Relaxed structures from a DFT study of these cases:
- interstitial Ta in CoSi2 (Fm-3m)
- off-center Ta on Co's site in CoSi2 (Fm-3m)
- Ta on Si's site in CoSi2 (Fm-3m)

They can include metastable forms and reference structures, such as a clean host or a free molecule. Learned potentials proposed many of the starting structures, and made any amorphous part.

A periodic cell (Co64Si128Ta), relaxed in r2SCAN:
193
Lattice="0 10.632 10.632 10.632 0 10.632 10.632 10.632 0" pbc="T T T"
Co 2.658 2.658 0.03
Co 7.974 7.974 -0.002
Si 1.205 1.205 1.205
Si 4.111 4.111 1.205
Si 6.658 6.658 1.331
Si 9.29 9.29 1.331
Co 2.658 0.03 2.658
Co 0.03 2.658 2.658
Ta 2.658 2.658 2.658
Co 5.286 2.658 2.658
Co 2.658 5.286 2.658
Co 7.975 5.315 2.658
Co 5.315 7.975 2.658
Co 10.633 7.973 2.658
Co 7.973 10.633 2.658
Si 6.669 3.988 3.988
Si 9.303 6.645 3.987
Si 3.988 6.669 3.988
Si 6.658 6.658 3.985
Si 6.645 9.303 3.987
Si 9.29 9.29 3.985
Si 11.96 9.278 3.988
Si 9.278 11.96 3.988
Si 4.111 1.205 4.111
Si 1.205 4.111 4.111
Si 4.111 4.111 4.111
Si 11.837 11.837 4.111
Co 2.658 2.658 5.286
Co 7.975 2.658 5.315
Co 10.631 5.317 5.317
Co 2.658 7.975 5.315
Co 7.974 7.974 5.318
Co 13.29 7.973 5.315
Co 5.317 10.631 5.317
Co 7.973 13.29 5.315
Co 5.353 5.353 5.353
Co 10.595 10.595 5.353
Si 9.303 3.987 6.645
Si 9.304 6.644 6.644
Si 11.961 6.645 6.645
Si 3.987 9.303 6.645
Si 6.644 9.304 6.644
Si 6.645 11.961 6.645
Si 6.658 1.331 6.658
Si 3.988 3.988 6.669
Si 6.658 3.985 6.658
Si 1.331 6.658 6.658
Si 3.985 6.658 6.658
Si 6.662 6.662 6.662
Si 9.285 9.285 6.662
Si 11.963 9.29 6.658
Si 14.617 9.29 6.658
Si 9.29 11.963 6.658
Si 11.96 11.96 6.669
Si 14.62 11.96 6.669
Si 9.29 14.617 6.658
Si 11.96 14.62 6.669
Co 7.974 -0.002 7.974
Co 5.315 2.658 7.975
Co 10.633 2.658 7.973
Co 2.658 5.315 7.975
Co 7.974 5.318 7.974
Co 13.29 5.315 7.973
Co -0.002 7.974 7.974
Co 5.318 7.974 7.974
Co 10.63 7.974 7.974
Co 15.95 7.974 7.974
Co 2.658 10.633 7.973
Co 7.974 10.63 7.974
Co 13.29 10.633 7.975
Co 5.315 13.29 7.973
Co 10.633 13.29 7.975
Co 7.974 15.95 7.974
Si 9.29 1.331 9.29
Si 6.645 3.987 9.303
Si 9.29 3.985 9.29
Si 11.96 3.988 9.278
Si 3.987 6.645 9.303
Si 6.644 6.644 9.304
Si 9.285 6.662 9.285
Si 11.963 6.658 9.29
Si 14.617 6.658 9.29
Si 1.331 9.29 9.29
Si 3.985 9.29 9.29
Si 6.662 9.285 9.285
Si 9.304 9.304 9.304
Si 11.961 9.303 9.303
Si 14.619 9.303 9.303
Si 17.276 9.304 9.304
Si 3.988 11.96 9.278
Si 6.658 11.963 9.29
Si 9.303 11.961 9.303
Si 11.962 11.962 9.31
Si 14.618 11.962 9.31
Si 17.277 11.961 9.303
Si 6.658 14.617 9.29
Si 9.303 14.619 9.303
Si 11.962 14.618 9.31
Si 14.618 14.618 9.31
Si 9.304 17.276 9.304
Si 11.961 17.277 9.303
Co 7.973 2.658 10.633
Co 5.317 5.317 10.631
Co 10.595 5.353 10.595
Co 2.658 7.973 10.633
Co 7.974 7.974 10.63
Co 13.29 7.975 10.633
Co 5.353 10.595 10.595
Co 10.631 10.631 10.631
Co 15.949 10.631 10.631
Co 7.975 13.29 10.633
Co 13.29 13.29 10.635
Co 10.631 15.949 10.631
Si 11.837 4.111 11.837
Si 4.111 11.837 11.837
Si 9.278 3.988 11.96
Si 6.645 6.645 11.961
Si 9.29 6.658 11.963
Si 11.96 6.669 11.96
Si 14.62 6.669 11.96
Si 3.988 9.278 11.96
Si 6.658 9.29 11.963
Si 9.303 9.303 11.961
Si 11.962 9.31 11.962
Si 14.618 9.31 11.962
Si 17.277 9.303 11.961
Si 6.669 11.96 11.96
Si 9.31 11.962 11.962
Si 11.961 11.961 11.961
Si 14.619 11.961 11.961
Si 17.27 11.962 11.962
Si 19.91 11.96 11.96
Si 6.669 14.62 11.96
Si 9.31 14.618 11.962
Si 11.961 14.619 11.961
Si 14.619 14.619 11.961
Si 17.27 14.618 11.962
Si 9.303 17.277 11.961
Si 11.962 17.27 11.962
Si 14.618 17.27 11.962
Si 11.96 19.91 11.96
Co 7.973 5.315 13.29
Co 5.315 7.973 13.29
Co 10.633 7.975 13.29
Co 7.975 10.633 13.29
Co 13.29 10.635 13.29
Co 10.635 13.29 13.29
Co 15.945 13.29 13.29
Co 13.29 15.945 13.29
Si 9.29 6.658 14.617
Si 11.96 6.669 14.62
Si 6.658 9.29 14.617
Si 9.303 9.303 14.619
Si 11.962 9.31 14.618
Si 14.618 9.31 14.618
Si 6.669 11.96 14.62
Si 9.31 11.962 14.618
Si 11.961 11.961 14.619
Si 14.619 11.961 14.619
Si 17.27 11.962 14.618
Si 9.31 14.618 14.618
Si 11.961 14.619 14.619
Si 14.619 14.619 14.619
Si 17.27 14.618 14.618
Si 19.91 14.62 14.62
Si 11.962 17.27 14.618
Si 14.618 17.27 14.618
Si 17.277 17.277 14.619
Si 14.62 19.91 14.62
Co 7.974 7.974 15.95
Co 10.631 10.631 15.949
Co 13.29 13.29 15.945
Co 15.949 15.949 15.949
Co 21.227 15.985 15.985
Co 15.985 21.227 15.985
Si 9.304 9.304 17.276
Si 11.961 9.303 17.277
Si 9.303 11.961 17.277
Si 11.962 11.962 17.27
Si 14.618 11.962 17.27
Si 11.962 14.618 17.27
Si 14.618 14.618 17.27
Si 17.277 14.619 17.277
Si 14.619 17.277 17.277
Si 17.276 17.276 17.276
Si 19.917 17.294 17.294
Si 17.294 19.917 17.294
Si 11.96 11.96 19.91
Si 14.62 14.62 19.91
Si 17.294 17.294 19.917
Si 19.917 19.917 19.917
Co 15.985 15.985 21.227
Co 21.227 21.227 21.227

A periodic cell (Co63Si128Ta), relaxed in r2SCAN:
192
Lattice="0 10.632 10.632 10.632 0 10.632 10.632 10.632 0" pbc="T T T"
Si 3.99 3.971 1.311
Si 6.662 6.676 1.306
Si 9.311 9.456 1.321
Si 1.667 1.43 1.667
Co 2.649 5.29 2.649
Co 7.993 5.355 2.639
Co 10.632 8.069 2.622
Co 10.632 13.211 2.617
Co 5.298 7.947 2.653
Co 7.852 10.6 2.78
Si 4.037 1.375 4.037
Si 1.311 3.971 3.99
Si 3.991 3.986 3.991
Si 6.659 4.015 3.973
Si 3.978 6.623 3.978
Si 6.647 6.635 3.985
Si 9.326 6.676 3.97
Si 6.596 9.228 4.036
Si 9.283 9.306 4.017
Si 11.981 9.306 4.017
Si 9.282 11.942 4.091
Si 11.982 11.942 4.091
Co 5.316 5.318 5.316
Co 2.653 7.947 5.298
Co 7.979 7.947 5.334
Co 5.316 10.625 5.316
Co 10.632 10.619 5.349
Co 7.977 13.31 5.34
Co 13.287 13.31 5.34
Co 10.632 15.948 5.321
Si 6.595 1.375 6.595
Si 6.641 3.986 6.641
Si 9.321 3.971 6.642
Si 3.985 6.635 6.647
Si 4.036 9.228 6.596
Si 3.973 4.015 6.659
Si 6.654 6.623 6.654
Si 9.308 6.63 6.657
Si 11.956 6.63 6.657
Si 1.306 6.676 6.662
Si 6.655 9.295 6.655
Si 9.301 9.285 6.661
Si 11.963 9.285 6.661
Si 14.609 9.295 6.655
Si 6.654 11.961 6.654
Si 9.304 11.97 6.677
Si 11.96 11.97 6.677
Si 14.61 11.961 6.654
Si 9.303 14.638 6.665
Si 11.961 14.638 6.665
Co 2.78 10.6 7.852
Co 7.983 5.29 7.983
Co 2.639 5.355 7.993
Co 5.334 7.947 7.979
Co 10.632 7.962 7.982
Co 7.979 10.629 7.979
Co 13.285 10.629 7.979
Co 5.34 13.31 7.977
Co 10.632 13.305 7.987
Co 15.924 13.31 7.977
Co 7.993 15.987 7.993
Si 8.965 1.43 8.965
Si 6.642 3.971 9.321
Si 9.308 3.998 9.308
Si 11.956 3.998 9.308
Si 6.657 6.63 9.308
Si 9.303 6.641 9.303
Si 11.961 6.641 9.303
Si 14.607 6.63 9.308
Si 3.97 6.676 9.326
Si 4.017 9.306 9.283
Si 6.661 9.285 9.301
Si 9.307 9.299 9.307
Si 11.957 9.299 9.307
Si 14.603 9.285 9.301
Si 17.246 9.306 9.283
Si 1.321 9.456 9.311
Si 4.091 11.942 9.282
Si 17.173 11.942 9.282
Si 6.677 11.97 9.304
Si 9.308 11.966 9.308
Si 11.956 11.966 9.308
Si 14.587 11.97 9.304
Si 6.665 14.638 9.303
Si 9.312 14.646 9.312
Si 11.952 14.646 9.312
Si 14.599 14.638 9.303
Si 9.311 17.33 9.311
Si 11.953 17.33 9.311
Ta 10.632 0.839 10.632
Co 10.632 5.313 10.632
Co 7.982 7.962 10.632
Co 13.282 7.962 10.632
Co 2.622 8.069 10.632
Co 18.642 8.069 10.632
Co 5.349 10.619 10.632
Co 10.632 10.633 10.632
Co 15.915 10.619 10.632
Co 2.617 13.211 10.632
Co 18.647 13.211 10.632
Co 7.987 13.305 10.632
Co 13.277 13.305 10.632
Co 5.321 15.948 10.632
Co 15.943 15.948 10.632
Co 10.632 15.99 10.632
Si 17.274 14.603 11.943
Si 14.602 17.308 11.938
Si 9.308 3.998 11.956
Si 11.956 3.998 11.956
Si 6.657 6.63 11.956
Si 9.303 6.641 11.961
Si 11.961 6.641 11.961
Si 14.607 6.63 11.956
Si 4.017 9.306 11.981
Si 6.661 9.285 11.963
Si 9.307 9.299 11.957
Si 11.957 9.299 11.957
Si 14.603 9.285 11.963
Si 17.246 9.306 11.981
Si 4.091 11.942 11.982
Si 17.173 11.942 11.982
Si 6.677 11.97 11.96
Si 9.308 11.966 11.956
Si 11.956 11.966 11.956
Si 14.587 11.97 11.96
Si 6.665 14.638 11.961
Si 9.312 14.646 11.952
Si 11.952 14.646 11.952
Si 14.599 14.638 11.961
Si 9.311 17.33 11.953
Si 11.953 17.33 11.953
Si 11.953 20.088 11.953
Si 19.597 12.062 12.299
Co 10.632 7.962 13.282
Co 7.979 10.629 13.285
Co 13.285 10.629 13.285
Co 5.34 13.31 13.287
Co 10.632 13.305 13.277
Co 15.924 13.31 13.287
Co 18.614 15.922 13.281
Co 13.271 15.987 13.271
Co 15.966 18.579 13.285
Co 13.412 21.232 13.412
Si 9.308 6.63 14.607
Si 11.956 6.63 14.607
Si 6.655 9.295 14.609
Si 9.301 9.285 14.603
Si 11.963 9.285 14.603
Si 14.609 9.295 14.609
Si 6.654 11.961 14.61
Si 9.304 11.97 14.587
Si 11.96 11.97 14.587
Si 14.61 11.961 14.61
Si 9.303 14.638 14.599
Si 11.961 14.638 14.599
Si 14.605 14.647 14.605
Si 17.273 14.618 14.623
Si 19.953 14.603 14.622
Si 11.938 17.308 14.602
Si 14.617 17.267 14.617
Si 17.286 17.255 14.61
Si 17.227 12.007 14.669
Si 14.668 19.86 14.668
Co 10.632 10.619 15.915
Co 7.977 13.31 15.924
Co 13.287 13.31 15.924
Co 10.632 15.948 15.943
Co 15.948 15.95 15.948
Co 18.611 18.579 15.93
Co 15.948 21.257 15.948
Co 13.285 18.579 15.966
Si 9.283 9.306 17.246
Si 11.981 9.306 17.246
Si 9.282 11.942 17.173
Si 11.982 11.942 17.173
Si 14.669 12.007 17.227
Si 17.228 19.86 17.228
Si 11.943 14.603 17.274
Si 14.623 14.618 17.273
Si 17.291 14.647 17.291
Si 14.61 17.255 17.286
Si 17.279 17.267 17.279
Si 19.958 17.308 17.294
Co 18.484 21.232 18.484
Co 10.632 8.069 18.642
Co 10.632 13.211 18.647
Co 13.281 15.922 18.614
Co 15.93 18.579 18.611
Si 12.299 12.062 19.597
Si 19.943 20.088 19.943
Si 14.622 14.603 19.953
Si 17.294 17.308 19.958

A periodic cell (Co64Si127Ta), relaxed in r2SCAN:
192
Lattice="0 10.632 10.632 10.632 0 10.632 10.632 10.632 0" pbc="T T T"
Co 5.326 5.326 0
Co 7.964 7.964 0
Ta 1.329 1.329 1.329
Si 3.998 3.998 1.331
Si 6.645 6.645 1.336
Si 9.292 9.292 1.331
Co 5.329 2.665 2.665
Co 2.665 5.329 2.665
Co 10.625 7.961 2.665
Co 7.961 10.625 2.665
Si 3.998 1.331 3.998
Si 1.331 3.998 3.998
Si 3.986 3.986 3.986
Si 6.65 3.992 3.992
Si 3.992 6.65 3.992
Si 6.645 6.645 3.984
Si 9.298 6.64 3.992
Si 6.64 9.298 3.992
Si 9.304 9.304 3.986
Si 11.959 9.292 3.998
Si 9.292 11.959 3.998
Si 11.961 11.961 4.04
Co 5.326 0 5.326
Co 2.665 2.665 5.329
Co 0 5.326 5.326
Co 5.318 5.318 5.318
Co 7.972 7.972 5.318
Co 13.29 7.964 5.326
Co 10.625 10.625 5.329
Co 7.964 13.29 5.326
Si 6.645 1.336 6.645
Si 3.992 3.992 6.65
Si 6.645 3.984 6.645
Si 9.298 3.992 6.64
Si 1.336 6.645 6.645
Si 3.984 6.645 6.645
Si 6.645 6.645 6.645
Si 9.306 6.645 6.645
Si 11.953 6.645 6.645
Si 3.992 9.298 6.64
Si 6.645 9.306 6.645
Si 9.298 9.298 6.65
Si 14.618 9.304 6.648
Si 6.645 11.953 6.645
Si 9.304 14.618 6.648
Si 11.961 9.299 6.651
Si 9.299 11.961 6.651
Si 11.961 11.961 6.652
Si 14.623 11.961 6.651
Si 11.961 14.623 6.651
Co 7.964 0 7.964
Co 10.625 2.665 7.961
Co 7.972 5.318 7.972
Co 13.29 5.326 7.964
Co 0 7.964 7.964
Co 5.318 7.972 7.972
Co 10.63 7.976 7.976
Co 15.946 7.975 7.975
Co 2.665 10.625 7.961
Co 7.976 10.63 7.976
Co 13.29 10.632 7.973
Co 5.326 13.29 7.964
Co 10.632 13.29 7.973
Co 15.946 13.291 7.976
Co 7.975 15.946 7.975
Co 13.291 15.946 7.976
Si 9.292 1.331 9.292
Si 6.64 3.992 9.298
Si 9.304 3.986 9.304
Si 11.959 3.998 9.292
Si 3.992 6.64 9.298
Si 6.645 6.645 9.306
Si 9.298 6.65 9.298
Si 14.618 6.648 9.304
Si 11.961 6.651 9.299
Si 1.331 9.292 9.292
Si 3.986 9.304 9.304
Si 6.65 9.298 9.298
Si 9.304 9.304 9.304
Si 11.962 9.304 9.304
Si 14.617 9.305 9.305
Si 17.274 9.304 9.304
Si 3.998 11.959 9.292
Si 6.651 11.961 9.299
Si 9.304 11.962 9.304
Si 11.961 11.961 9.304
Si 14.618 11.96 9.304
Si 17.271 11.961 9.299
Si 6.648 14.618 9.304
Si 9.305 14.617 9.305
Si 11.96 14.618 9.304
Si 14.618 14.618 9.304
Si 9.304 17.274 9.304
Si 11.961 17.271 9.299
Co 7.961 2.665 10.625
Co 10.625 5.329 10.625
Co 2.665 7.961 10.625
Co 7.976 7.976 10.63
Co 13.29 7.973 10.632
Co 5.329 10.625 10.625
Co 10.633 10.633 10.633
Co 15.949 10.632 10.632
Co 7.973 13.29 10.632
Co 13.289 13.289 10.633
Co 10.632 15.949 10.632
Co 15.946 15.946 10.63
Si 9.292 3.998 11.959
Si 11.961 4.04 11.961
Si 6.645 6.645 11.953
Si 9.299 6.651 11.961
Si 11.961 6.652 11.961
Si 14.623 6.651 11.961
Si 3.998 9.292 11.959
Si 6.651 9.299 11.961
Si 9.304 9.304 11.962
Si 11.961 9.304 11.961
Si 14.618 9.304 11.96
Si 17.271 9.299 11.961
Si 4.04 11.961 11.961
Si 6.652 11.961 11.961
Si 9.304 11.961 11.961
Si 11.961 11.961 11.961
Si 14.617 11.961 11.961
Si 17.27 11.961 11.961
Si 19.881 11.961 11.961
Si 6.651 14.623 11.961
Si 9.304 14.618 11.96
Si 11.961 14.617 11.961
Si 14.618 14.618 11.962
Si 17.271 14.623 11.961
Si 9.299 17.271 11.961
Si 11.961 17.27 11.961
Si 14.623 17.271 11.961
Si 11.961 19.881 11.961
Co 7.964 5.326 13.29
Co 5.326 7.964 13.29
Co 10.632 7.973 13.29
Co 15.946 7.976 13.291
Co 7.973 10.632 13.29
Co 13.289 10.633 13.289
Co 10.633 13.289 13.289
Co 15.949 13.29 13.29
Co 21.229 13.325 13.325
Co 7.976 15.946 13.291
Co 13.29 15.949 13.29
Co 13.325 21.229 13.325
Si 9.304 6.648 14.618
Si 11.961 6.651 14.623
Si 6.648 9.304 14.618
Si 9.305 9.305 14.617
Si 11.96 9.304 14.618
Si 14.618 9.304 14.618
Si 6.651 11.961 14.623
Si 9.304 11.96 14.618
Si 11.961 11.961 14.617
Si 14.618 11.962 14.618
Si 17.271 11.961 14.623
Si 9.304 14.618 14.618
Si 11.962 14.618 14.618
Si 14.617 14.617 14.617
Si 17.274 14.618 14.618
Si 11.961 17.271 14.623
Si 14.618 17.274 14.618
Si 17.277 17.277 14.628
Si 19.903 14.651 14.651
Si 14.651 19.903 14.651
Co 7.975 7.975 15.946
Co 13.291 7.976 15.946
Co 10.632 10.632 15.949
Co 15.946 10.63 15.946
Co 7.976 13.291 15.946
Co 13.29 13.29 15.949
Co 10.63 15.946 15.946
Co 15.946 15.946 15.946
Si 9.304 9.304 17.274
Si 11.961 9.299 17.271
Si 9.299 11.961 17.271
Si 11.961 11.961 17.27
Si 14.623 11.961 17.271
Si 11.961 14.623 17.271
Si 14.618 14.618 17.274
Si 17.277 14.628 17.277
Si 14.628 17.277 17.277
Si 17.277 17.277 17.277
Si 19.926 17.277 17.277
Si 17.277 19.926 17.277
Si 11.961 11.961 19.881
Si 14.651 14.651 19.903
Si 17.277 17.277 19.926
Si 19.903 19.903 19.903
Co 13.325 13.325 21.229
Co 21.229 21.229 21.229
